Relaxed structures from a DFT study of an O vacancy holding one H in amorphous In-Ga-Zn oxide (In:Ga:Zn = 3:1:1)

They can include metastable forms and reference structures, such as a clean host or a free molecule. Learned potentials proposed many of the starting structures, and made any amorphous part.

A periodic cell (Ga14HIn42O97Zn14, charge -1), relaxed in HSE06:
168
Lattice="13.0071 0 0 0 13.0071 0 0 0 13.0071" pbc="T T T"
O 11.879 0.731 0.007
O 3.282 1.498 0.017
O 0.146 6.297 0.003
O 2.996 5.672 0.224
O 3.694 11.056 0.15
O 8.241 8.27 0.387
O 6.483 10.526 0.442
O 10.295 5.669 0.528
Ga 4.896 5.978 0.573
Ga 11.533 7.052 0.607
Zn 8.493 10.3 0.604
Zn 11.601 10.33 0.61
O 6.828 5.465 0.689
O 8.94 0.702 0.8
Ga 1.703 6.84 0.781
Ga 8.034 2.245 0.854
In 1.907 10.226 0.895
In 12.556 2.379 1.008
In 3.183 3.453 0.968
O 1.127 3.719 1.141
O 5.411 7.694 1.146
O 1.573 12.492 1.194
Ga 5.054 10.962 1.419
Ga 3.159 0.397 1.476
O 6.274 2.238 1.503
O 12.015 8.636 1.504
In 7.407 7.26 1.987
O 4.468 4.809 2.087
O 11.604 11.745 2.072
O 4.733 12.659 2.19
Zn 9.973 12.983 2.217
O 8.573 3.384 2.267
O 11.69 3.621 2.388
In 6.519 4.194 2.362
O 8.894 11.197 2.37
In 10.058 4.965 2.474
O 3.401 1.992 2.634
O 1.718 6.708 2.597
O 11.873 6.353 2.717
O 1.185 10.06 2.791
In 0.386 4.943 2.938
O 4.437 10.106 2.909
O 0.274 1.513 3.103
O 9.065 6.68 3.057
In 0.443 12.134 3.072
In 5.51 1.379 3.266
Ga 12.283 8.067 3.256
O 6.395 6.023 3.487
O 7.464 8.962 3.546
Zn 10.568 10.866 3.512
In 3.466 5.901 3.558
O 2.309 12.851 3.731
O 10.272 1.101 3.79
Ga 1.99 1.703 3.845
O 2.096 4.27 3.911
In 7.601 11.243 3.996
O 7.226 0.373 4.081
Zn 2.157 9.021 4.141
O 10.993 9.119 4.14
In 11.764 2.603 4.241
In 5.514 8.764 4.232
In 8.572 2.336 4.269
O 6.514 3.15 4.262
In 3.95 11.691 4.358
O 9.892 4.023 4.503
O 3.692 7.816 4.485
In 9.215 8.076 4.54
O 0.355 8.137 4.826
O 12.261 11.703 4.777
O 12.52 4.518 5.004
O 4.74 0.579 5.137
O 9.334 11.502 5.117
O 5.826 10.693 5.151
In 6.279 5.146 5.329
O 4.214 5.306 5.433
O 2.662 10.462 5.367
Zn 10.85 12.962 5.446
O 1.952 2.075 5.624
Ga 10.861 5.092 5.678
O 10.456 6.871 5.747
In 12.502 9.925 5.731
In 2.186 4.318 5.987
O 6.109 7.431 5.981
O 11.797 1.707 6.107
In 6.779 0.661 6.206
O 8.62 1.632 6.239
O 8.645 8.989 6.396
O 2.027 6.37 6.601
In 3.985 7.142 6.659
In 3.594 1.278 6.799
Ga 0.583 7.404 6.758
Zn 0.386 1.923 7.143
O 6.961 4.453 7.073
Ga 7.375 7.927 7.206
O 0.805 9.149 7.211
O 11.063 9.931 7.213
Zn 5.424 10.601 7.17
In 9.162 11.104 7.157
O 3.587 3.443 7.321
O 10.448 4.444 7.369
In 2.429 10.482 7.425
O 6.962 11.975 7.437
O 10.603 12.706 7.464
In 10.259 1.836 7.635
O 0.838 3.933 7.615
In 10.355 7.913 7.608
O 3.964 12.117 7.637
O 5.565 1.597 7.694
O 4.048 9.07 7.662
O 0.894 11.855 7.906
O 8.531 6.783 8.018
O 12.281 6.812 7.952
O 1.984 1.413 8.236
Zn 12.013 11.506 8.248
In 5.378 3.942 8.336
O 4.73 6.169 8.431
O 6.62 9.064 8.466
In 12.129 4.577 8.564
In 8.499 4.784 8.555
O 11.991 2.396 8.884
O 9.086 2.834 8.971
In 2.239 3.297 9.041
In 5.532 13.001 9.048
O 8.96 10.976 9.191
In 5.285 7.784 9.531
In 1.876 12.815 9.506
O 10.309 8.361 9.648
Ga 7.375 10.306 9.698
O 6.86 4.111 9.839
O 4.103 3.399 9.955
O 5.827 11.207 10.033
O 12.034 10.821 10.052
O 2.204 10.841 10.248
In 12.089 7.452 10.306
O 3.824 0.138 10.425
O 11.954 5.405 10.43
O 0.913 8.401 10.502
In 8.179 2.031 10.574
Zn 10.226 10.328 10.561
O 6.362 1.125 10.671
O 9.905 0.854 10.83
In 11.823 1.658 10.84
O 1.67 4.193 10.785
O 9.049 5.572 10.805
Ga 0.547 10.196 10.781
O 0.588 0.567 10.9
O 6.765 7.127 10.981
In 3.486 5.211 11.122
O 4.389 8.898 11.082
In 4.086 11.069 11.132
Ga 2.644 7.842 11.186
O 7.912 9.499 11.212
In 9.004 7.655 11.32
In 4.617 1.949 11.48
In 7.143 5.029 11.66
Zn 0.24 4.683 11.925
Zn 10.429 4.703 11.852
H 5.073 6.166 11.924
O 10.997 7.931 12.055
O 11.817 3.321 12.158
O 8.179 3.195 12.296
In 6.278 8.662 12.447
O 4.652 3.82 12.459
O 10.074 10.918 12.515
Zn 10.047 12.863 12.453
O 0.324 10.684 12.571
Zn 0.469 12.701 12.603
O 2.278 8.388 12.984

A periodic cell (Ga14HIn42O97Zn14, charge +1), relaxed in r2SCAN:
168
Lattice="13.0071 0 0 0 13.0071 0 0 0 13.0071" pbc="T T T"
O 3.813 10.925 0.14
Ga 5.025 6.037 0.449
O 8.218 8.378 0.436
O 10.329 5.793 0.541
O 6.577 10.618 0.532
Ga 1.859 6.886 0.56
O 6.964 5.515 0.712
Ga 11.668 7.095 0.677
O 9.013 0.661 0.818
In 1.9 10.328 0.823
Zn 11.452 10.342 0.776
Zn 8.508 10.37 0.824
Ga 8.093 2.189 0.865
O 1.017 3.765 0.913
In 12.47 2.318 0.993
In 3.012 3.552 1.142
O 5.393 7.712 1.137
O 1.73 12.628 1.124
Ga 3.289 0.529 1.368
O 6.309 2.268 1.448
Ga 5.1 11.031 1.472
O 11.962 8.675 1.64
O 4.552 4.738 1.825
In 7.415 7.282 2.03
O 4.82 12.773 2.058
O 11.596 11.782 2.183
Zn 10.012 0.001 2.28
O 8.648 3.368 2.253
In 6.609 4.209 2.323
O 11.749 3.657 2.373
O 1.914 6.663 2.369
In 10.097 4.99 2.473
O 8.943 11.242 2.494
O 3.408 2.001 2.61
O 11.899 6.377 2.743
O 1.288 10.118 2.759
In 0.448 5.011 2.868
O 0.312 1.516 3.047
O 4.485 10.2 2.973
In 0.482 12.125 3.088
O 8.939 6.558 3.222
In 5.574 1.392 3.255
In 3.656 5.909 3.42
O 6.138 6.064 3.412
Ga 12.214 8.095 3.371
O 7.493 8.965 3.551
O 2.196 4.258 3.692
Zn 10.606 10.906 3.665
O 10.322 1.121 3.835
Ga 2.014 1.671 3.831
O 2.316 12.845 3.811
O 7.288 0.429 4.107
Zn 2.168 9.033 4.141
In 7.622 11.273 4.083
In 11.838 2.623 4.233
O 6.574 3.193 4.222
In 5.534 8.763 4.242
In 8.646 2.378 4.289
O 10.95 9.134 4.274
O 3.706 7.799 4.419
O 10.012 4.044 4.501
In 3.908 11.675 4.501
In 9.179 8.058 4.645
O 0.387 8.156 4.836
O 12.302 11.712 4.847
O 12.673 4.547 4.989
O 4.776 0.601 5.135
O 5.857 10.689 5.177
O 9.345 11.532 5.223
In 6.33 5.149 5.288
O 4.219 5.169 5.336
O 2.518 10.475 5.43
Zn 10.871 12.967 5.496
O 2.021 2.149 5.584
Ga 10.987 5.117 5.675
O 10.527 6.884 5.804
In 12.589 9.957 5.848
In 2.147 4.3 5.882
O 6.216 7.336 5.901
O 11.87 1.682 6.085
In 6.842 0.728 6.227
O 8.657 1.749 6.296
O 2.012 6.309 6.508
In 4.01 6.962 6.512
O 8.625 8.961 6.525
In 3.67 1.354 6.796
Ga 0.597 7.359 6.792
O 7.02 4.371 7.009
Zn 0.414 1.95 7.147
Zn 5.511 10.525 7.11
O 10.544 4.39 7.326
Ga 7.319 7.84 7.29
O 4.044 8.901 7.328
O 0.827 9.079 7.299
O 11.092 9.986 7.333
In 9.146 11.114 7.273
O 3.607 3.492 7.426
O 7.058 12.01 7.434
In 2.493 10.378 7.544
O 10.58 12.745 7.52
In 10.339 1.901 7.628
O 0.869 3.906 7.592
O 4.112 11.921 7.612
O 5.59 1.565 7.746
In 10.349 7.949 7.683
O 12.299 6.787 8.027
O 8.547 6.76 8.097
O 2.036 1.359 8.162
O 0.926 11.692 8.168
O 4.936 6.19 8.332
Zn 11.988 11.59 8.304
In 5.428 3.995 8.356
In 8.566 4.723 8.433
O 6.427 9.092 8.36
In 12.193 4.562 8.615
O 12.099 2.355 8.861
In 5.659 12.812 8.982
O 9.37 2.94 9.127
In 2.227 3.229 9.079
In 4.655 8.09 9.242
O 8.808 10.848 9.324
In 1.754 12.925 9.604
O 10.34 8.454 9.744
O 6.985 3.961 9.778
O 3.256 9.692 9.828
Ga 7.271 10.038 9.754
O 2.923 7.076 10.053
O 4.153 3.404 10.159
O 5.881 11.123 10.249
O 11.816 11.408 10.237
O 3.844 0.127 10.273
In 12.084 7.425 10.316
O 0.523 8.864 10.417
In 8.229 1.993 10.508
O 11.882 5.39 10.486
O 6.446 0.999 10.619
O 1.608 4.409 10.618
Zn 10.207 10.387 10.562
O 9.902 0.782 10.823
In 11.788 1.664 10.831
In 3.485 5.316 10.893
Ga 2.245 8.517 10.887
O 7.509 8.652 10.903
O 0.798 1.117 10.984
O 9.002 5.716 10.951
Ga 0.173 10.552 11.032
In 3.964 11.175 11.11
O 1.792 11.487 11.154
In 4.681 1.75 11.315
H 4.926 8.608 11.26
O 5.388 5.844 11.629
In 9.214 7.7 11.605
In 7.242 4.896 11.65
Zn 10.444 4.75 11.879
Zn 0.272 4.597 11.988
O 11.741 3.323 12.187
O 11.171 8.049 12.151
O 8.186 3.111 12.286
Zn 10.086 12.794 12.443
In 6.206 8.825 12.539
O 9.945 10.84 12.544
Zn 0.665 12.85 12.513
O 2.289 8.502 12.754
O 11.916 0.647 12.943
O 0.232 6.355 12.928
O 0.08 10.76 12.855
O 3.537 1.819 12.994
O 3.127 5.644 12.965

A periodic cell (Ga14HIn42O97Zn14, charge +1), relaxed in HSE06:
168
Lattice="13.0071 0 0 0 13.0071 0 0 0 13.0071" pbc="T T T"
O 3.131 5.646 0
O 3.82 10.941 0.12
O 8.22 8.377 0.447
Ga 5.049 6.026 0.478
O 6.578 10.628 0.517
O 10.361 5.782 0.565
Ga 1.86 6.89 0.588
O 6.974 5.496 0.724
Ga 11.678 7.094 0.673
O 9.016 0.669 0.825
Zn 11.481 10.349 0.766
In 1.919 10.355 0.805
Zn 8.507 10.385 0.821
Ga 8.081 2.185 0.874
In 12.478 2.34 1.005
O 1.029 3.764 0.951
O 5.425 7.7 1.148
O 1.748 12.654 1.106
In 3.02 3.565 1.158
Ga 3.296 0.566 1.339
Ga 5.106 11.067 1.447
O 6.313 2.261 1.488
O 11.957 8.667 1.64
O 4.549 4.747 1.858
In 7.436 7.267 2.033
O 4.81 12.799 2.044
O 11.597 11.78 2.187
Zn 10.001 0 2.294
O 8.65 3.367 2.252
In 6.615 4.199 2.333
O 11.746 3.652 2.39
O 1.901 6.664 2.388
In 10.1 4.985 2.48
O 8.929 11.244 2.509
O 3.377 2.005 2.609
O 1.314 10.146 2.728
O 11.909 6.364 2.752
In 0.439 5.003 2.89
O 4.529 10.238 2.958
O 0.295 1.518 3.067
In 0.476 12.115 3.09
O 8.979 6.579 3.206
In 5.576 1.387 3.27
In 3.631 5.917 3.422
O 6.196 6.033 3.412
Ga 12.196 8.077 3.365
O 7.495 8.949 3.559
O 2.182 4.295 3.726
Zn 10.594 10.889 3.652
O 10.308 1.123 3.849
Ga 1.998 1.653 3.837
O 2.285 12.836 3.831
O 7.268 0.409 4.13
Zn 2.159 9.044 4.126
In 7.625 11.269 4.104
In 11.822 2.617 4.243
O 6.576 3.179 4.224
In 5.538 8.786 4.224
In 8.639 2.379 4.297
O 10.931 9.114 4.266
O 3.726 7.811 4.385
O 9.995 4.04 4.503
In 3.917 11.691 4.464
In 9.163 8.047 4.655
O 0.375 8.171 4.816
O 12.294 11.68 4.84
O 12.641 4.533 4.997
O 4.747 0.601 5.121
O 5.867 10.685 5.174
O 9.343 11.508 5.234
In 6.309 5.147 5.276
O 4.213 5.197 5.324
O 2.591 10.463 5.402
Zn 10.877 12.953 5.494
O 2.03 2.176 5.58
Ga 10.966 5.115 5.675
O 10.505 6.878 5.813
In 12.509 9.914 5.824
In 2.152 4.322 5.89
O 6.206 7.344 5.887
O 11.868 1.682 6.094
In 6.849 0.719 6.235
O 8.658 1.734 6.287
O 2.015 6.333 6.498
In 4.013 6.992 6.481
O 8.612 8.935 6.535
In 3.676 1.41 6.774
Ga 0.604 7.376 6.803
O 6.982 4.364 6.985
Zn 5.502 10.515 7.106
Zn 0.415 1.978 7.151
O 10.531 4.41 7.336
Ga 7.296 7.821 7.293
O 4.009 8.895 7.342
O 0.813 9.109 7.255
O 11.069 9.958 7.334
In 9.144 11.104 7.277
O 3.619 3.528 7.423
O 7.062 12.008 7.432
In 2.483 10.397 7.491
O 10.585 12.723 7.516
In 10.338 1.863 7.628
O 0.875 3.931 7.603
O 4.113 11.875 7.647
O 5.57 1.528 7.713
In 10.315 7.925 7.689
O 12.3 6.8 8.015
O 8.523 6.728 8.086
O 2.056 1.387 8.162
O 0.945 11.705 8.158
O 4.949 6.23 8.289
Zn 12.002 11.559 8.295
In 5.415 4.08 8.369
In 8.541 4.686 8.373
O 6.411 9.071 8.371
In 12.181 4.574 8.6
O 12.069 2.387 8.865
In 5.643 12.803 8.963
O 9.287 2.884 9.057
In 2.245 3.257 9.063
In 4.63 8.085 9.231
O 8.799 10.829 9.313
In 1.772 12.931 9.585
O 10.329 8.428 9.739
O 6.984 4.026 9.756
Ga 7.255 10.037 9.751
O 3.278 9.647 9.881
O 4.16 3.418 10.142
O 2.955 7.04 10.101
O 5.881 11.136 10.243
O 11.83 11.345 10.217
O 3.843 0.128 10.277
In 12.073 7.436 10.306
O 0.548 8.826 10.443
In 8.232 1.971 10.508
O 11.909 5.405 10.466
O 6.434 1.02 10.57
Zn 10.196 10.386 10.562
O 1.639 4.359 10.651
O 9.927 0.814 10.836
In 11.803 1.694 10.837
Ga 2.267 8.482 10.925
O 7.531 8.691 10.931
O 0.774 1.08 10.955
In 3.48 5.288 10.957
O 9.004 5.728 11.015
Ga 0.206 10.533 11.01
In 3.967 11.172 11.093
O 1.806 11.482 11.118
In 4.679 1.759 11.28
H 4.945 8.584 11.292
In 9.208 7.705 11.618
In 7.25 4.886 11.653
O 5.382 5.78 11.667
Zn 10.483 4.789 11.885
Zn 0.288 4.61 11.992
O 11.165 8.028 12.142
O 11.762 3.338 12.188
O 8.107 3.069 12.274
Zn 0.656 12.845 12.503
Zn 10.104 12.817 12.456
In 6.219 8.827 12.557
O 9.956 10.854 12.55
O 2.292 8.502 12.785
O 0.106 10.768 12.833
O 0.244 6.358 12.939
O 11.932 0.682 12.96
O 3.587 1.867 12.988

A periodic cell (Ga14HIn42O97Zn14, charge +1), relaxed in r2SCAN:
168
Lattice="13.0071 0 0 0 13.0071 0 0 0 13.0071" pbc="T T T"
H 5.642 3.017 0.308
O 8.155 8.416 0.318
O 3.67 11.178 0.268
O 6.467 10.645 0.381
O 10.319 5.734 0.471
Ga 1.85 6.814 0.544
Ga 4.953 6.045 0.589
Ga 11.646 7.064 0.605
Zn 11.512 10.356 0.641
O 6.826 5.571 0.652
Zn 8.449 10.399 0.73
O 8.933 0.672 0.797
Ga 8.148 2.273 0.838
In 3.188 3.433 0.892
O 1.151 3.77 0.932
In 1.834 10.293 0.938
In 12.555 2.378 0.956
O 5.356 7.758 1.154
O 1.542 12.546 1.213
Ga 3.164 0.387 1.526
O 6.351 2.322 1.46
O 12.065 8.692 1.486
Ga 5.078 11.021 1.475
O 4.47 4.79 1.953
In 7.423 7.36 1.992
O 11.599 11.773 2.098
Zn 10.041 0.031 2.197
O 8.636 3.439 2.236
O 4.8 12.714 2.236
O 11.755 3.671 2.341
In 6.614 4.286 2.371
In 10.122 5.025 2.439
O 1.883 6.565 2.356
O 8.892 11.259 2.409
O 3.479 2.056 2.579
O 11.934 6.409 2.629
In 0.445 4.969 2.833
O 1.155 10.102 2.85
O 4.437 10.117 2.918
O 0.315 1.57 3.043
O 9.038 6.685 3.072
In 0.454 12.206 3.127
Ga 12.302 8.14 3.23
In 5.542 1.454 3.265
O 6.264 6.116 3.442
In 3.527 5.856 3.511
O 7.463 8.992 3.525
Zn 10.566 10.932 3.557
O 2.38 12.96 3.643
O 10.311 1.143 3.777
Ga 2.034 1.866 3.792
O 2.108 4.128 3.807
In 7.601 11.308 4.037
O 7.272 0.466 4.079
O 10.986 9.156 4.136
In 11.823 2.643 4.225
O 6.559 3.222 4.23
In 5.495 8.75 4.225
Zn 2.152 9.043 4.163
In 8.635 2.394 4.264
In 3.967 11.75 4.354
O 9.977 4.079 4.463
O 3.651 7.79 4.469
In 9.213 8.1 4.57
O 0.371 8.127 4.781
O 12.267 11.745 4.829
O 12.616 4.574 4.973
O 5.827 10.71 5.14
O 4.779 0.631 5.157
O 9.343 11.53 5.16
In 6.299 5.191 5.322
O 2.637 10.531 5.333
O 4.197 5.203 5.38
Zn 10.821 12.994 5.465
O 1.936 2.053 5.613
Ga 10.939 5.134 5.665
In 12.445 9.907 5.728
O 10.501 6.913 5.768
In 2.074 4.267 5.935
O 6.09 7.388 5.941
O 11.815 1.7 6.084
In 6.811 0.77 6.2
O 8.646 1.747 6.266
O 8.615 8.993 6.43
O 1.958 6.303 6.527
In 3.931 7 6.592
In 3.597 1.296 6.8
Ga 0.549 7.372 6.767
O 7.005 4.399 7.028
Zn 5.49 10.644 7.092
Zn 0.376 1.873 7.168
Ga 7.316 7.909 7.206
O 0.763 9.127 7.181
In 9.115 11.126 7.231
O 3.542 3.451 7.349
O 10.479 4.415 7.314
O 11.04 9.977 7.281
In 2.416 10.441 7.374
O 7.042 12.057 7.412
O 10.543 12.744 7.499
In 10.291 1.915 7.631
O 0.792 3.872 7.591
O 3.883 8.927 7.591
O 5.556 1.6 7.732
In 10.325 7.939 7.659
O 4.05 11.985 7.652
O 12.262 6.796 8.004
O 8.493 6.808 8.053
O 0.911 11.727 8.09
O 1.998 1.337 8.24
O 6.409 9.17 8.248
Zn 11.971 11.588 8.229
In 5.388 3.875 8.287
O 4.842 6.109 8.398
In 8.506 4.785 8.522
In 12.121 4.545 8.595
O 12.071 2.323 8.878
In 2.192 3.252 9.045
In 5.665 12.899 9.002
O 9.325 2.965 9.125
In 4.814 8.023 9.299
O 8.835 10.766 9.291
In 1.89 12.764 9.577
O 10.301 8.392 9.721
Ga 7.268 10.02 9.702
O 6.896 3.916 9.767
O 4.083 3.399 10.039
O 2.95 7.248 10.035
O 11.9 11.225 10.131
O 5.961 11.197 10.173
In 12.075 7.385 10.327
O 3.843 0.078 10.359
In 8.192 2.016 10.517
O 11.761 5.357 10.454
O 0.631 8.641 10.532
Zn 10.25 10.317 10.537
O 6.401 1.042 10.649
O 1.639 4.496 10.577
O 2.223 10.649 10.58
In 3.565 5.402 10.729
O 9.866 0.767 10.779
In 11.786 1.589 10.824
O 7.274 8.508 10.762
Ga 0.314 10.403 10.842
O 8.831 5.637 10.881
O 0.685 0.653 10.969
Ga 2.451 8.643 11.09
O 4.446 9.079 11.158
In 4.209 11.21 11.288
In 4.606 1.822 11.37
In 9.105 7.618 11.488
In 6.978 4.846 11.625
Zn 10.293 4.634 11.847
Zn 0.223 4.637 11.862
O 11.795 3.302 12.126
O 11.054 8.011 12.111
O 8.293 3.214 12.269
Zn 9.981 12.809 12.411
In 6.118 8.771 12.492
O 9.948 10.854 12.492
O 5.147 3.519 12.581
O 0.204 10.778 12.65
Zn 0.451 12.77 12.652
O 3.251 5.727 12.838
O 0.23 6.335 12.861
O 2.284 8.5 12.948
O 11.798 0.714 12.988
O 3.328 1.487 13.004

A periodic cell (Ga14HIn42O97Zn14, charge +1), relaxed in HSE06:
168
Lattice="13.0071 0 0 0 13.0071 0 0 0 13.0071" pbc="T T T"
O 3.682 11.199 0.23
H 5.594 2.99 0.336
O 8.159 8.413 0.321
O 6.465 10.639 0.372
O 10.351 5.719 0.493
Ga 4.975 6.023 0.626
Ga 1.845 6.832 0.579
Ga 11.652 7.058 0.602
Zn 11.526 10.354 0.636
O 6.832 5.544 0.675
Zn 8.447 10.405 0.726
O 8.941 0.695 0.796
Ga 8.116 2.276 0.825
In 3.174 3.444 0.926
In 1.868 10.308 0.919
In 12.546 2.42 0.96
O 1.15 3.767 1.004
O 5.388 7.745 1.142
O 1.564 12.561 1.233
Ga 3.18 0.413 1.432
Ga 5.081 11.054 1.448
O 6.332 2.302 1.484
O 12.032 8.678 1.501
O 4.475 4.782 2.005
In 7.444 7.338 1.981
O 11.591 11.771 2.096
Zn 10.028 0.04 2.207
O 8.63 3.425 2.23
O 4.763 12.739 2.207
O 11.741 3.662 2.366
In 6.617 4.261 2.373
In 10.111 5.015 2.444
O 1.846 6.604 2.385
O 8.877 11.265 2.419
O 3.41 2.01 2.583
O 11.929 6.385 2.647
O 1.199 10.123 2.817
In 0.433 4.967 2.854
O 4.48 10.161 2.906
O 9.084 6.718 3.041
O 0.288 1.553 3.075
In 0.441 12.175 3.121
Ga 12.254 8.107 3.238
In 5.521 1.446 3.277
O 6.361 6.076 3.435
In 3.482 5.865 3.51
O 7.459 8.979 3.517
Zn 10.552 10.914 3.545
O 10.294 1.143 3.796
Ga 2.001 1.757 3.823
O 2.094 4.215 3.842
O 2.303 12.898 3.787
In 7.605 11.312 4.049
O 7.239 0.446 4.094
O 10.948 9.137 4.135
In 11.807 2.633 4.238
O 6.55 3.191 4.224
In 5.498 8.781 4.209
Zn 2.138 9.033 4.15
In 8.62 2.391 4.27
O 3.678 7.796 4.422
In 3.956 11.745 4.353
O 9.943 4.077 4.461
In 9.177 8.092 4.574
O 0.346 8.147 4.766
O 12.248 11.706 4.815
O 12.573 4.553 4.988
O 5.844 10.719 5.132
O 4.746 0.63 5.153
O 9.332 11.514 5.172
In 6.283 5.198 5.298
O 2.737 10.453 5.347
O 4.204 5.234 5.36
Zn 10.83 12.978 5.461
O 1.945 2.104 5.62
Ga 10.908 5.138 5.65
In 12.394 9.876 5.714
O 10.461 6.909 5.765
In 2.081 4.299 5.942
O 6.1 7.414 5.895
O 11.819 1.699 6.102
In 6.806 0.769 6.2
O 8.648 1.721 6.255
O 8.598 8.974 6.443
O 1.965 6.337 6.504
In 3.945 7.027 6.549
In 3.601 1.365 6.79
Ga 0.561 7.397 6.787
O 6.994 4.371 6.969
Zn 5.518 10.672 7.087
Zn 0.383 1.926 7.194
Ga 7.284 7.895 7.21
O 0.749 9.159 7.152
In 9.121 11.114 7.232
O 3.557 3.503 7.344
O 10.463 4.455 7.314
O 11.025 9.95 7.276
In 2.426 10.438 7.365
O 7.051 12.072 7.416
O 10.564 12.712 7.498
In 10.292 1.851 7.635
O 0.818 3.921 7.631
O 3.817 8.876 7.63
O 5.541 1.593 7.705
In 10.29 7.921 7.652
O 4.066 11.949 7.679
O 8.465 6.783 8.04
O 12.255 6.816 7.985
O 0.95 11.742 8.088
Zn 12.004 11.542 8.225
O 2.031 1.397 8.259
In 5.4 3.935 8.275
O 4.937 6.162 8.286
O 6.378 9.159 8.253
In 8.498 4.748 8.428
In 12.101 4.555 8.564
O 12.053 2.35 8.878
In 5.647 12.909 8.993
O 9.281 2.925 9.05
In 2.244 3.326 9.057
In 4.782 7.985 9.287
O 8.822 10.749 9.276
In 1.901 12.798 9.559
O 6.93 3.958 9.72
O 10.288 8.37 9.709
Ga 7.245 10.024 9.691
O 4.15 3.394 10.007
O 2.998 7.156 10.105
O 11.925 11.14 10.112
O 5.964 11.221 10.173
In 12.065 7.406 10.302
O 3.835 0.073 10.366
O 11.831 5.374 10.425
In 8.179 2.055 10.505
O 0.653 8.607 10.539
Zn 10.242 10.32 10.525
O 6.391 1.072 10.608
O 2.238 10.611 10.567
O 1.79 4.421 10.71
O 9.877 0.832 10.795
In 11.802 1.62 10.83
O 7.302 8.546 10.783
Ga 0.352 10.377 10.848
O 0.643 0.592 10.944
In 3.719 5.365 10.883
O 8.838 5.653 10.942
Ga 2.47 8.589 11.094
O 4.467 9.062 11.139
In 4.199 11.184 11.245
In 4.606 1.833 11.353
In 9.104 7.628 11.493
In 6.934 4.917 11.578
Zn 0.265 4.671 11.831
Zn 10.331 4.683 11.844
O 11.825 3.332 12.11
O 11.057 7.987 12.096
O 8.179 3.208 12.255
Zn 9.98 12.838 12.406
In 6.128 8.765 12.492
O 9.954 10.873 12.489
O 5.077 3.488 12.634
O 0.229 10.777 12.65
Zn 0.443 12.772 12.669
O 3.242 5.726 12.945
O 0.24 6.335 12.885
O 11.823 0.758 13.002
O 3.292 1.52 12.959
O 2.292 8.504 12.95
